Relaxed structures: R-3m PtCoO2(01-12) on F-43m ZnS(110)

6 cells of PtCoO2(01-12) on 5 of ZnS(110), with [2-1-10] along [001]; the film is strained by +2.8% and −4.6% in the plane and +0.8% along its normal. The learned potential PET-MAD placed the film on the substrate, for up to three pairs of terminations. DFT then relaxed up to 6 Å on each side of the interface, with the rest of the substrate held and the rest of the film rigid, and the same atoms of each slab alone.

The interface (30 Co, 60 O, 30 Pt, 50 S and 50 Zn atoms), relaxed in r2SCAN+rVV10:
220
Lattice="0 5.3705 0 -18.9875 0 0 0 0 43.2" pbc="T T F"
S -15.192 4.121 6.865
S -11.394 4.121 6.865
S -7.597 4.121 6.865
S -3.799 4.121 6.865
S -0.002 4.121 6.865
Zn -17.092 3.067 7.43
Zn -13.294 3.067 7.43
Zn -9.497 3.067 7.43
Zn -5.699 3.067 7.43
Zn -1.902 3.067 7.43
Zn -15.188 5.366 8.805
Zn -11.391 5.366 8.805
Zn -7.593 5.366 8.805
Zn -3.796 5.366 8.805
Zn 0.002 5.366 8.805
S -17.088 1.343 8.907
S -13.29 1.343 8.907
S -9.493 1.343 8.907
S -5.695 1.343 8.907
S -1.898 1.343 8.907
Zn -17.087 2.696 10.813
Zn -13.29 2.696 10.813
Zn -9.493 2.696 10.813
Zn -5.695 2.696 10.813
Zn -1.898 2.696 10.813
S -15.189 4.047 10.764
S -11.391 4.047 10.764
S -7.594 4.047 10.764
S -3.796 4.047 10.764
S 0.001 4.047 10.764
Zn -15.19 0 12.683
Zn -11.393 0 12.683
Zn -7.595 0 12.683
Zn -3.797 0 12.683
Zn 0 0 12.683
S -17.089 1.343 12.683
S -13.291 1.343 12.683
S -9.494 1.343 12.683
S -5.696 1.343 12.683
S -1.899 1.343 12.683
Zn -17.089 2.685 14.582
Zn -13.291 2.685 14.582
Zn -9.494 2.685 14.582
Zn -5.696 2.685 14.582
Zn -1.899 2.685 14.582
S -15.19 4.028 14.582
S -11.393 4.028 14.582
S -7.595 4.028 14.582
S -3.797 4.028 14.582
S 0 4.028 14.582
Zn -15.19 0 16.481
Zn -11.393 0 16.481
Zn -7.595 0 16.481
Zn -3.797 0 16.481
Zn 0 0 16.481
S -17.089 1.343 16.481
S -13.291 1.343 16.481
S -9.494 1.343 16.481
S -5.696 1.343 16.481
S -1.899 1.343 16.481
Zn -17.089 2.685 18.38
Zn -13.291 2.685 18.38
Zn -9.494 2.685 18.38
Zn -5.696 2.685 18.38
Zn -1.899 2.685 18.38
S -15.19 4.028 18.38
S -11.393 4.028 18.38
S -7.595 4.028 18.38
S -3.797 4.028 18.38
S 0 4.028 18.38
Zn -15.149 0.036 20.244
Zn -7.58 0.038 20.221
S -17.094 1.293 20.186
Zn -0.049 0.016 20.262
S -9.53 1.3 20.252
S -5.666 1.341 20.267
S -13.271 1.37 20.314
S -1.909 1.388 20.344
Zn -11.434 5.329 20.295
Zn -3.766 5.34 20.326
Zn -17.045 2.747 21.944
S -7.674 3.924 22.026
Zn -9.594 2.647 22.131
S -15.156 4.027 22.093
Zn -5.676 2.733 22.172
S -11.45 3.99 22.219
S -18.929 4.061 22.163
Zn -13.342 2.632 22.297
Zn -1.806 2.69 22.329
S -3.744 4.02 22.284
Zn -7.817 0.217 23.492
Zn -18.645 0.195 23.876
S -5.886 1.226 23.859
S -16.87 1.588 23.856
Zn -11.46 0.078 23.985
Zn -15.39 5.274 23.991
Zn -3.776 0.164 24.086
S -13.479 1.181 24.129
S -9.588 1.432 24.103
S -1.672 1.314 24.219
O -18.283 5.149 25.877
O -18.299 2.532 26.016
O -11.866 2.535 25.999
O -11.842 5.137 25.975
O -5.5 2.551 26.142
O -5.532 5.119 26.101
Co -13.053 1.171 26.384
Co -0.483 1.177 26.432
Pt -16.291 5.143 26.414
Co -6.637 1.16 26.457
Pt -16.373 2.474 26.504
Pt -9.957 2.484 26.53
Co -13.033 3.82 26.505
Co -0.41 3.833 26.532
Pt -3.624 2.498 26.634
Co -6.664 3.827 26.599
Pt -9.916 5.148 26.557
Pt -3.629 5.159 26.573
O -14.317 5.174 26.933
O -14.329 2.483 26.951
O -7.957 2.478 26.982
O -1.653 2.502 27.043
O -7.948 5.18 26.977
O -1.666 5.181 26.994
O -18.96 1.135 28.283
O -12.644 1.135 28.28
O -6.311 1.137 28.33
O -18.965 3.837 28.335
O -12.644 3.826 28.312
O -6.316 3.826 28.398
Pt -17.017 1.128 28.829
Co -13.859 2.473 28.804
Co -7.531 2.472 28.835
Co -1.182 2.48 28.846
Pt -17.009 3.823 28.839
Pt -10.688 3.815 28.84
Co -13.86 5.172 28.801
Co -7.53 5.175 28.834
Co -1.192 5.176 28.828
Pt -10.707 1.133 28.862
Pt -4.366 1.136 28.883
Pt -4.362 3.825 28.908
O -15.072 1.135 29.354
O -8.752 1.137 29.37
O -2.408 1.141 29.377
O -15.069 3.822 29.358
O -8.744 3.82 29.369
O -2.404 3.827 29.383
O -13.378 2.478 30.664
O -7.05 2.477 30.681
O -0.715 2.477 30.687
O -13.377 5.164 30.662
O -7.05 5.165 30.681
O -0.715 5.165 30.677
Co -14.591 1.135 31.206
Co -8.261 1.135 31.206
Co -1.932 1.135 31.206
Pt -17.756 2.478 31.204
Pt -11.427 2.478 31.204
Pt -5.097 2.478 31.204
Co -14.591 3.821 31.206
Co -8.261 3.821 31.206
Co -1.932 3.821 31.206
Pt -17.756 5.163 31.204
Pt -11.427 5.163 31.204
Pt -5.097 5.163 31.204
O -15.795 2.478 31.737
O -9.465 2.478 31.737
O -3.136 2.478 31.737
O -15.795 5.163 31.737
O -9.465 5.163 31.737
O -3.136 5.163 31.737
O -14.102 1.134 33.026
O -7.773 1.134 33.026
O -1.444 1.134 33.026
O -14.102 3.819 33.026
O -7.773 3.819 33.026
O -1.444 3.819 33.026
Pt -18.472 1.133 33.517
Pt -12.143 1.133 33.517
Pt -5.814 1.133 33.517
Pt -18.472 3.819 33.517
Pt -12.143 3.819 33.517
Pt -5.814 3.819 33.517
Co -15.301 2.475 33.575
Co -8.972 2.475 33.575
Co -2.643 2.475 33.575
Co -15.301 5.161 33.575
Co -8.972 5.161 33.575
Co -2.643 5.161 33.575
O -16.509 1.133 34.076
O -10.18 1.133 34.076
O -3.85 1.133 34.076
O -16.509 3.818 34.076
O -10.18 3.818 34.076
O -3.85 3.818 34.076
O -14.84 2.475 35.438
O -8.511 2.475 35.438
O -2.181 2.475 35.438
O -14.84 5.161 35.438
O -8.511 5.161 35.438
O -2.181 5.161 35.438
Pt -12.847 2.477 35.848
Pt -6.518 2.477 35.848
Pt -0.189 2.477 35.848
Pt -12.847 5.162 35.848
Pt -6.518 5.162 35.848
Pt -0.189 5.162 35.848
Co -16.144 1.132 35.886
Co -9.815 1.132 35.886
Co -3.486 1.132 35.886
Co -16.144 3.817 35.886
Co -9.815 3.817 35.886
Co -3.486 3.817 35.886
O -17.276 2.474 36.391
O -10.947 2.474 36.391
O -4.617 2.474 36.391
O -17.276 5.159 36.391
O -10.947 5.159 36.391
O -4.617 5.159 36.391

The strained slab of R-3m PtCoO2(01-12) alone (30 Co, 60 O and 30 Pt atoms), relaxed in r2SCAN+rVV10:
120
Lattice="0 5.3705 0 -18.9875 0 0 0 0 24" pbc="T T F"
O -18.203 2.461 6.797
O -11.874 2.461 6.797
O -5.545 2.461 6.797
O -18.203 5.146 6.797
O -11.874 5.146 6.797
O -5.545 5.146 6.797
Co -12.996 1.118 7.309
Co -6.668 1.118 7.309
Co -0.338 1.118 7.309
Pt -16.298 2.461 7.333
Pt -9.969 2.461 7.333
Pt -3.64 2.461 7.333
Co -12.997 3.804 7.309
Co -6.667 3.804 7.309
Co -0.338 3.804 7.309
Pt -16.298 5.146 7.333
Pt -9.969 5.146 7.333
Pt -3.64 5.146 7.333
O -14.297 2.461 7.77
O -7.968 2.461 7.77
O -1.639 2.461 7.77
O -14.297 5.147 7.77
O -7.968 5.146 7.77
O -1.639 5.146 7.771
O -18.958 1.118 9.129
O -12.628 1.118 9.129
O -6.299 1.118 9.129
O -18.958 3.803 9.129
O -12.628 3.804 9.129
O -6.299 3.804 9.129
Co -13.848 2.461 9.618
Co -7.519 2.461 9.618
Co -1.19 2.461 9.618
Co -13.848 5.146 9.618
Co -7.519 5.146 9.618
Co -1.19 5.146 9.618
Pt -17.011 1.118 9.658
Pt -10.681 1.118 9.658
Pt -4.352 1.118 9.658
Pt -17.011 3.803 9.658
Pt -10.681 3.803 9.658
Pt -4.352 3.803 9.658
O -15.062 1.118 10.164
O -8.733 1.118 10.164
O -2.404 1.118 10.164
O -15.062 3.803 10.164
O -8.733 3.803 10.164
O -2.404 3.804 10.164
O -13.369 2.461 11.472
O -7.04 2.461 11.472
O -0.711 2.461 11.472
O -13.369 5.146 11.472
O -7.04 5.146 11.472
O -0.711 5.146 11.472
Co -14.583 1.118 12.001
Co -8.253 1.118 12.001
Co -1.924 1.118 12.001
Pt -17.748 2.461 11.999
Pt -11.418 2.461 11.999
Pt -5.089 2.461 11.999
Co -14.583 3.803 12.001
Co -8.253 3.803 12.001
Co -1.924 3.803 12.001
Pt -17.748 5.146 11.999
Pt -11.418 5.146 11.999
Pt -5.089 5.146 11.999
O -15.787 2.46 12.533
O -9.457 2.46 12.533
O -3.128 2.46 12.533
O -15.787 5.145 12.533
O -9.457 5.145 12.533
O -3.128 5.145 12.533
O -14.094 1.116 13.821
O -7.765 1.116 13.821
O -1.436 1.116 13.821
O -14.094 3.801 13.821
O -7.765 3.801 13.821
O -1.436 3.801 13.821
Pt -18.464 1.116 14.313
Pt -12.135 1.116 14.313
Pt -5.806 1.116 14.313
Pt -18.464 3.801 14.313
Pt -12.135 3.801 14.313
Pt -5.806 3.801 14.313
Co -15.293 2.458 14.37
Co -8.964 2.458 14.37
Co -2.635 2.458 14.37
Co -15.293 5.143 14.37
Co -8.964 5.143 14.37
Co -2.635 5.143 14.37
O -16.501 1.115 14.871
O -10.171 1.115 14.871
O -3.842 1.115 14.871
O -16.501 3.801 14.871
O -10.171 3.801 14.871
O -3.842 3.801 14.871
O -14.832 2.458 16.233
O -8.502 2.458 16.233
O -2.173 2.458 16.233
O -14.832 5.143 16.233
O -8.502 5.143 16.233
O -2.173 5.143 16.233
Pt -12.839 2.46 16.643
Pt -6.51 2.46 16.643
Pt -0.181 2.46 16.643
Pt -12.839 5.145 16.643
Pt -6.51 5.145 16.643
Pt -0.181 5.145 16.643
Co -16.136 1.114 16.681
Co -9.807 1.114 16.681
Co -3.478 1.114 16.681
Co -16.136 3.8 16.681
Co -9.807 3.8 16.681
Co -3.478 3.8 16.681
O -17.268 2.457 17.186
O -10.939 2.457 17.186
O -4.609 2.457 17.186
O -17.268 5.142 17.186
O -10.939 5.142 17.186
O -4.609 5.142 17.186
